Relaxed structures: Fd-3m LaPt2(111) on P-3m1 Sb2Te(0001)

4 cells of LaPt2(111) on 7 of Sb2Te(0001), with [1-10] along [5-4-10]; the film is strained by +3.5% and +3.5% in the plane and −2.9% along its normal. The learned potential PET-MAD placed the film on the substrate, for up to three pairs of terminations. DFT then relaxed up to 6 Å on each side of the interface, with the rest of the substrate held and the rest of the film rigid, and the same atoms of each slab alone.

The interface (24 La, 48 Pt, 42 Sb and 21 Te atoms), relaxed in r2SCAN+rVV10:
135
Lattice="-2.1579 11.2126 0 -8.6315 -7.4751 0 0 0 43.2" pbc="T T F"
Sb -8.627 -7.472 6.525
Sb -6.469 -3.735 6.525
Sb -8.627 0.003 6.525
Sb -4.311 0.003 6.525
Sb -6.469 3.74 6.525
Sb -2.154 3.74 6.525
Sb -4.311 7.478 6.525
Sb -8.626 -4.976 8.041
Sb -6.468 -1.238 8.041
Sb -2.152 -1.238 8.041
Sb -8.626 2.5 8.041
Sb -4.31 2.5 8.041
Sb -6.468 6.237 8.041
Sb -2.152 6.237 8.041
Sb -8.635 -2.494 10.342
Sb -4.319 -2.494 10.342
Sb -6.477 1.243 10.342
Sb -2.162 1.243 10.342
Sb -8.635 4.981 10.342
Sb -4.319 4.981 10.342
Sb -2.162 8.718 10.342
Sb -6.474 -3.737 11.856
Sb -8.632 0 11.856
Sb -4.316 0 11.856
Sb 0 0 11.856
Sb -6.474 3.738 11.856
Sb -2.158 3.737 11.856
Sb -4.316 7.475 11.856
Te -8.632 -4.983 14.407
Te -6.474 -1.246 14.407
Te -2.158 -1.246 14.407
Te -8.632 2.492 14.407
Te -4.316 2.492 14.407
Te -6.474 6.229 14.407
Te -2.158 6.229 14.407
Sb -8.632 -2.492 16.098
Sb -4.316 -2.492 16.098
Sb -6.474 1.246 16.098
Sb -2.158 1.246 16.098
Sb -8.632 4.983 16.098
Sb -4.316 4.983 16.098
Sb -2.158 8.721 16.098
Te -2.156 3.742 17.843
Te -4.332 7.44 17.924
Te -0.107 0.041 17.975
Te -6.477 3.788 18.049
Te -6.427 -3.717 18.067
Te -8.599 -0.009 18.08
Te -4.293 0.014 18.086
Sb -6.519 -1.259 19.62
Sb -8.627 2.697 19.845
Sb -9.015 -5.159 19.852
Sb -2.546 5.995 19.873
Sb -3.006 1.337 20.846
Sb -4.377 3.866 20.813
Te -2.414 8.648 21.25
Sb -8.654 5.242 21.445
Te -8.788 -2.46 21.572
Te -6.802 1.344 21.608
La -2.261 -1.179 23.432
Te -9.824 3.533 23.483
La -6.33 3.92 23.523
La -9.02 0.08 23.625
Te -5.606 -1.044 23.846
Te -2.837 2.591 23.808
Te -4.465 6.67 23.757
La -7.982 -4.295 24.106
Pt -6.215 -2.619 25.89
Pt -6.75 0.458 25.89
Pt -1.82 1.226 25.892
Pt -4.575 2.351 25.878
Pt -2.715 6.964 25.855
Pt -5.646 7.8 25.914
Pt -8.75 -1.564 25.987
Pt -2.117 4.071 25.98
Pt -9.912 4.161 26.033
Pt -7.761 5.934 26.033
Pt -3.394 9.686 25.988
Pt -7.262 3.247 26.059
La -4.017 -0.542 26.985
La -4.925 5.12 27.084
La -9.387 1.342 27.39
La -8.335 -4.326 27.598
Pt -5.071 -3.576 28.103
Pt -0.765 0.132 28.119
Pt -6.096 1.918 28.079
Pt -1.836 5.756 28.093
La -2.987 2.54 28.547
La -7.143 -1.107 28.574
La -4.074 8.201 28.554
La -8.185 4.497 28.656
Pt -8.835 -5.822 30.253
Pt -6.68 -3.952 30.253
Pt -9.374 -3.018 30.256
Pt -4.52 -2.084 30.253
Pt -9.914 -0.216 30.253
Pt -2.364 -0.214 30.253
Pt -5.059 0.72 30.256
Pt -7.759 1.655 30.253
Pt -10.453 2.589 30.256
Pt -5.599 3.522 30.253
Pt -3.443 5.392 30.253
Pt -6.138 6.326 30.256
La -7.22 -1.152 31.92
La -2.904 2.586 31.92
La -8.299 4.455 31.92
La -3.983 8.192 31.92
Pt -8.296 -4.27 32.423
Pt -3.981 -0.532 32.423
Pt -9.375 1.336 32.423
Pt -5.06 5.074 32.423
La -5.065 -3.647 32.915
La -0.749 0.091 32.915
La -6.144 1.96 32.915
La -1.828 5.697 32.915
Pt -7.212 -5.501 34.574
Pt -7.769 -2.703 34.572
Pt -2.896 -1.764 34.574
Pt -5.594 -0.852 34.566
Pt -8.291 0.105 34.574
Pt -3.453 1.035 34.572
Pt -8.848 2.903 34.572
Pt -1.278 2.885 34.566
Pt -3.975 3.843 34.574
Pt -6.673 4.754 34.566
Pt -4.532 6.641 34.572
Pt -2.357 8.491 34.566
La -5.059 -3.633 36.336
La -0.743 0.104 36.336
La -6.138 1.973 36.336
La -1.822 5.711 36.336
Pt -7.2 -1.136 36.721
Pt -2.884 2.601 36.721
Pt -8.279 4.47 36.721
Pt -3.963 8.207 36.721

The strained slab of Fd-3m LaPt2(111) alone (24 La and 48 Pt atoms), relaxed in r2SCAN+rVV10:
72
Lattice="-2.1579 11.2126 0 -8.6315 -7.4751 0 0 0 25.6" pbc="T T F"
La -8.705 -4.154 6.72
La -9.388 1.807 6.697
La -4.276 -0.373 6.755
La -5.145 5.304 6.756
Pt -8.846 -1.587 8.142
Pt -6.978 0.506 8.137
Pt -4.545 2.211 8.139
Pt -9.925 4.402 8.144
Pt -3.32 9.772 8.143
Pt -6.128 -2.229 8.201
Pt -1.865 1.44 8.193
Pt -7.256 3.313 8.173
Pt -2.603 4.215 8.15
Pt -7.679 6.071 8.155
Pt -3.01 7.001 8.191
Pt -5.597 8.134 8.152
La -8.17 -4.18 9.92
La -3.888 -0.454 9.933
La -9.455 1.25 9.906
La -5.12 5.047 9.956
Pt -5.022 -3.611 10.32
Pt -0.71 0.125 10.32
Pt -6.141 1.965 10.313
Pt -1.828 5.695 10.316
La -7.147 -1.081 10.825
La -2.826 2.643 10.827
La -8.333 4.402 10.818
La -4.007 8.176 10.815
Pt -8.821 -5.81 12.525
Pt -6.665 -3.94 12.525
Pt -9.36 -3.006 12.528
Pt -4.505 -2.073 12.525
Pt -9.9 -0.204 12.525
Pt -2.35 -0.203 12.525
Pt -5.044 0.731 12.528
Pt -7.744 1.666 12.525
Pt -10.438 2.6 12.528
Pt -5.584 3.533 12.525
Pt -3.429 5.404 12.525
Pt -6.123 6.338 12.528
La -7.205 -1.14 14.192
La -2.889 2.598 14.192
La -8.284 4.466 14.192
La -3.968 8.204 14.192
Pt -8.282 -4.258 14.694
Pt -3.966 -0.521 14.694
Pt -9.361 1.348 14.694
Pt -5.045 5.085 14.694
La -5.05 -3.635 15.187
La -0.734 0.103 15.187
La -6.129 1.971 15.187
La -1.813 5.709 15.187
Pt -7.197 -5.49 16.846
Pt -7.754 -2.692 16.844
Pt -2.881 -1.752 16.846
Pt -5.579 -0.841 16.838
Pt -8.276 0.117 16.846
Pt -3.438 1.046 16.844
Pt -8.833 2.915 16.844
Pt -1.264 2.897 16.838
Pt -3.961 3.854 16.846
Pt -6.658 4.765 16.838
Pt -4.517 6.652 16.844
Pt -2.342 8.503 16.838
La -5.044 -3.622 18.608
La -0.728 0.116 18.608
La -6.123 1.985 18.608
La -1.807 5.722 18.608
Pt -7.185 -1.125 18.993
Pt -2.869 2.613 18.993
Pt -8.264 4.481 18.993
Pt -3.948 8.219 18.993

The interface (24 La, 48 Pt, 42 Sb and 21 Te atoms), relaxed in r2SCAN+rVV10:
135
Lattice="-2.1579 11.2126 0 -8.6315 -7.4751 0 0 0 43.2" pbc="T T F"
Sb -8.627 -7.472 7.082
Sb -6.469 -3.735 7.082
Sb -8.627 0.003 7.082
Sb -4.311 0.003 7.082
Sb -6.469 3.74 7.082
Sb -2.154 3.74 7.082
Sb -4.311 7.478 7.082
Sb -8.626 -4.976 8.598
Sb -6.468 -1.238 8.598
Sb -2.152 -1.238 8.598
Sb -8.626 2.5 8.598
Sb -4.31 2.5 8.598
Sb -6.468 6.237 8.598
Sb -2.152 6.237 8.598
Sb -8.635 -2.494 10.899
Sb -4.319 -2.494 10.899
Sb -6.477 1.243 10.899
Sb -2.162 1.243 10.899
Sb -8.635 4.981 10.899
Sb -4.319 4.981 10.899
Sb -2.162 8.718 10.899
Sb -6.474 -3.737 12.413
Sb -8.632 0 12.413
Sb -4.316 0 12.413
Sb 0 0 12.413
Sb -6.474 3.738 12.413
Sb -2.158 3.737 12.413
Sb -4.316 7.475 12.413
Te -8.632 -4.983 14.964
Te -6.474 -1.246 14.964
Te -2.158 -1.246 14.964
Te -8.632 2.492 14.964
Te -4.316 2.492 14.964
Te -6.474 6.229 14.964
Te -2.158 6.229 14.964
Sb -8.632 -2.492 16.655
Sb -4.316 -2.492 16.655
Sb -6.474 1.246 16.655
Sb -2.158 1.246 16.655
Sb -8.632 4.983 16.655
Sb -4.316 4.983 16.655
Sb -2.158 8.721 16.655
Te -8.673 -0.084 18.413
Te -0.082 0.061 18.544
Te -2.06 3.772 18.525
Te -4.359 -0.041 18.557
Te -4.357 7.488 18.643
Te -6.531 3.803 18.701
Te -6.459 -3.686 18.788
Sb -6.477 6.223 20.182
Sb -8.567 -4.76 20.617
Sb -1.662 -1.361 20.645
Sb -4.471 2.311 20.656
Sb -6.277 0.233 20.932
Sb -1.964 6.586 20.892
Sb -9.686 1.837 21.026
Te -8.473 -2.344 22.19
Te -1.8 1.097 22.771
Te -8.824 5.159 22.834
Te -4.325 4.21 22.945
Te -4.902 -2.28 23.216
Te -3.8 7.824 23.174
Te -7.82 1.089 23.518
La -4.717 0.796 23.863
La -10.523 2.743 24.178
La -6.381 6.075 24.696
La -1.203 3.804 24.758
Pt -7.424 -5.705 25.343
Pt -3.127 -2.082 25.281
Pt -8.662 -0.479 25.4
Pt -4.236 3.463 25.417
La -6.472 -2.462 25.897
La -2.992 6.77 26.015
La -2.12 0.766 26.145
La -7.324 2.728 26.125
Pt -10.152 3.776 27.442
Pt -8.598 -4.642 27.534
Pt -4.283 -0.919 27.531
Pt -4.787 1.855 27.527
Pt -5.315 4.767 27.548
Pt -7.995 5.67 27.519
Pt -5.862 7.526 27.52
Pt -3.666 9.375 27.481
Pt -9.16 -1.883 27.58
Pt -6.975 0.034 27.631
Pt -9.62 1.014 27.572
Pt -2.643 3.745 27.579
La -6.422 -2.788 29.239
La -2.092 1.006 29.335
La -7.507 2.893 29.329
La -3.194 6.585 29.28
Pt -5.295 0.355 29.732
Pt -1.019 4.087 29.748
Pt -6.422 5.984 29.724
Pt -2.132 9.755 29.704
La -7.499 -5.869 30.209
La -3.183 -2.132 30.209
La -8.578 -0.263 30.209
La -4.262 3.475 30.209
Pt -5.34 -3.998 31.89
Pt -8.038 -3.062 31.892
Pt -5.882 -1.196 31.889
Pt -1.024 -0.26 31.89
Pt -3.722 0.675 31.892
Pt -6.419 1.609 31.89
Pt -9.117 2.544 31.892
Pt -1.566 2.542 31.889
Pt -6.961 4.41 31.889
Pt -2.103 5.346 31.89
Pt -4.801 6.282 31.892
Pt -2.645 8.148 31.889
La -7.505 -5.866 33.56
La -3.189 -2.129 33.56
La -8.584 -0.26 33.56
La -4.268 3.478 33.56
Pt -6.416 -2.754 34.023
Pt -2.101 0.984 34.023
Pt -7.495 2.852 34.023
Pt -3.18 6.59 34.023
La -5.349 0.365 35.272
La -1.033 4.103 35.272
La -6.428 5.971 35.272
La -2.112 9.709 35.272
Pt -6.981 -4.351 36.107
Pt -4.759 -2.427 36.113
Pt -7.534 -1.469 36.104
Pt -2.665 -0.614 36.107
Pt -8.06 1.255 36.107
Pt -0.444 1.311 36.113
Pt -3.219 2.269 36.104
Pt -5.838 3.18 36.113
Pt -8.613 4.138 36.104
Pt -3.744 4.993 36.107
Pt -1.522 6.917 36.113
Pt -4.298 7.875 36.104

The strained slab of Fd-3m LaPt2(111) alone (24 La and 48 Pt atoms), relaxed in r2SCAN+rVV10:
72
Lattice="-2.1579 11.2126 0 -8.6315 -7.4751 0 0 0 26.88" pbc="T T F"
La -4.327 3.457 6.801
La -2.151 9.71 8.902
La -8.858 -3.222 9.043
La -5.678 -0.446 9.031
La -7.066 6.623 9.042
Pt -7.595 -5.978 9.318
Pt -3.167 -2.122 9.325
Pt -8.687 -0.209 9.327
Pt -4.302 3.503 9.298
La -2.291 1.145 9.82
La -7.342 2.903 9.822
La -3.313 6.399 9.809
Pt -4.872 1.873 11.423
Pt -8.664 -4.698 11.55
Pt -9.752 1.019 11.498
Pt -10.268 3.744 11.523
Pt -2.658 3.79 11.455
Pt -5.426 4.748 11.452
Pt -3.726 9.396 11.497
Pt -9.239 -1.757 11.554
Pt -4.242 -0.876 11.559
Pt -7.07 0.105 11.56
Pt -8.118 5.577 11.55
Pt -5.848 7.532 11.553
La -6.476 -2.75 12.775
La -2.161 0.992 13.207
La -7.552 2.858 13.207
La -3.238 6.594 13.206
Pt -5.381 0.406 13.695
Pt -1.099 4.101 13.7
Pt -6.459 5.957 13.699
Pt -2.16 9.706 13.71
La -7.555 -5.864 14.169
La -3.239 -2.127 14.169
La -8.633 -0.258 14.169
La -4.318 3.479 14.169
Pt -5.396 -3.993 15.85
Pt -5.938 -1.191 15.85
Pt -1.08 -0.255 15.85
Pt -6.475 1.614 15.85
Pt -1.622 2.547 15.85
Pt -7.016 4.415 15.85
Pt -2.159 5.351 15.85
Pt -2.701 8.153 15.85
Pt -8.093 -3.057 15.852
Pt -3.778 0.68 15.852
Pt -9.172 2.549 15.852
Pt -4.857 6.287 15.852
La -7.56 -5.861 17.521
La -3.244 -2.124 17.521
La -8.639 -0.255 17.521
La -4.323 3.483 17.521
Pt -6.472 -2.749 17.983
Pt -2.156 0.988 17.983
Pt -7.551 2.857 17.983
Pt -3.235 6.595 17.983
La -5.404 0.37 19.232
La -1.089 4.107 19.232
La -6.483 5.976 19.232
La -2.167 9.714 19.232
Pt -7.036 -4.346 20.067
Pt -4.815 -2.422 20.073
Pt -7.59 -1.464 20.064
Pt -2.721 -0.609 20.067
Pt -8.115 1.26 20.067
Pt -0.499 1.316 20.073
Pt -3.274 2.274 20.064
Pt -5.894 3.184 20.073
Pt -8.669 4.143 20.064
Pt -3.8 4.998 20.067
Pt -1.578 6.922 20.073
Pt -4.353 7.88 20.064

The interface (24 La, 48 Pt, 42 Sb and 21 Te atoms), relaxed in r2SCAN+rVV10:
135
Lattice="-2.1579 11.2126 0 -8.6315 -7.4751 0 0 0 43.2" pbc="T T F"
Te -8.631 -4.982 7.446
Te -6.473 -1.245 7.446
Te -2.158 -1.245 7.446
Te -8.631 2.493 7.446
Te -4.315 2.493 7.446
Te -6.473 6.23 7.446
Te -2.158 6.23 7.446
Sb -8.627 -2.487 9.124
Sb -4.311 -2.487 9.124
Sb -6.469 1.251 9.124
Sb -2.153 1.251 9.124
Sb -8.627 4.988 9.124
Sb -4.311 4.988 9.124
Sb -2.153 8.726 9.124
Te -6.473 -3.736 11.087
Te -8.631 0.002 11.087
Te -4.315 0.002 11.087
Te 0.001 0.002 11.087
Te -6.473 3.739 11.087
Te -2.157 3.739 11.087
Te -4.315 7.477 11.087
Sb -8.632 -4.983 13.007
Sb -6.474 -1.246 13.007
Sb -2.158 -1.246 13.007
Sb -8.632 2.492 13.007
Sb -4.316 2.492 13.007
Sb -6.474 6.229 13.007
Sb -2.158 6.229 13.007
Te -8.632 -2.492 14.697
Te -4.316 -2.492 14.697
Te -6.474 1.246 14.697
Te -2.158 1.246 14.697
Te -8.632 4.983 14.697
Te -4.316 4.983 14.697
Te -2.158 8.721 14.697
Sb -6.474 -3.737 17.248
Sb -8.632 0 17.248
Sb -4.316 0 17.248
Sb 0 0 17.248
Sb -6.474 3.738 17.248
Sb -2.158 3.737 17.248
Sb -4.316 7.475 17.248
Sb -6.458 -1.239 18.741
Sb -8.665 2.481 18.719
Sb -2.188 -1.235 18.76
Sb -4.303 2.516 18.804
Sb -6.496 6.215 18.797
Sb -2.166 6.217 18.828
Sb -8.628 -4.979 18.858
Sb -2.252 8.863 20.802
Sb -6.608 1.176 20.969
Sb -8.282 4.54 21.008
Sb -8.355 -2.468 21.062
Sb -2.316 1.26 21.079
Sb -4.341 5.055 21.149
Sb -4.268 -2.791 21.332
Sb -8.892 0.085 22.408
Sb -0.047 0.141 22.418
Sb -1.986 3.891 22.408
Sb -5.233 2.823 22.835
Sb -5.961 -4.567 22.871
Sb -5.297 -0.571 22.889
Sb -4.047 8.374 22.986
La -8.242 2.951 24.035
La -7.852 -2.486 24.409
La -2.894 1.002 24.35
La -4.555 5.647 24.418
Pt -3.173 9.868 24.932
Pt -6.62 0.235 25.046
Pt -2.032 3.955 25.01
Pt -7.436 5.698 25.134
La -4.213 -2.359 25.489
La -9.98 0.001 25.582
La -8.333 -5.926 25.663
La -5.462 2.974 25.99
Pt -6.442 -4.057 27.196
Pt -9.134 -3.168 27.21
Pt -7.017 -1.326 27.232
Pt -2.121 -0.336 27.23
Pt -4.784 0.406 27.207
Pt -7.671 1.435 27.247
Pt -2.665 2.417 27.202
Pt -10.229 2.572 27.166
Pt -3.186 5.245 27.181
Pt -3.814 8.092 27.157
Pt -8.027 4.264 27.305
Pt -5.881 6.192 27.279
La -4.311 -2.225 28.911
La -9.681 -0.386 28.92
La -8.634 -5.944 28.962
La -5.351 3.429 29.066
Pt -7.544 -2.863 29.417
Pt -3.229 0.898 29.408
Pt -8.661 2.717 29.429
Pt -4.233 6.518 29.396
La -6.457 0.263 29.896
La -2.141 4.001 29.896
La -7.536 5.869 29.896
La -3.22 9.607 29.896
Pt -8.077 -4.407 31.576
Pt -5.917 -2.536 31.579
Pt -8.614 -1.603 31.576
Pt -3.761 -0.67 31.576
Pt -9.155 1.199 31.576
Pt -1.601 1.202 31.579
Pt -4.298 2.135 31.576
Pt -6.996 3.07 31.579
Pt -9.693 4.004 31.576
Pt -4.84 4.936 31.576
Pt -2.68 6.808 31.579
Pt -5.377 7.741 31.576
La -6.462 0.266 33.247
La -2.147 4.004 33.247
La -7.541 5.873 33.247
La -3.226 9.61 33.247
Pt -8.611 -5.965 33.71
Pt -4.295 -2.228 33.71
Pt -9.69 -0.359 33.71
Pt -5.374 3.378 33.71
La -7.543 -2.846 34.959
La -3.228 0.891 34.959
La -8.622 2.76 34.959
La -4.306 6.497 34.959
Pt -6.954 -5.638 35.8
Pt -4.86 -3.825 35.793
Pt -2.638 -1.901 35.8
Pt -5.413 -0.942 35.791
Pt -0.544 -0.087 35.793
Pt -8.033 -0.032 35.8
Pt -5.939 1.781 35.793
Pt -1.097 2.795 35.791
Pt -3.717 3.706 35.8
Pt -6.492 4.664 35.791
Pt -1.623 5.519 35.793
Pt -2.176 8.401 35.791
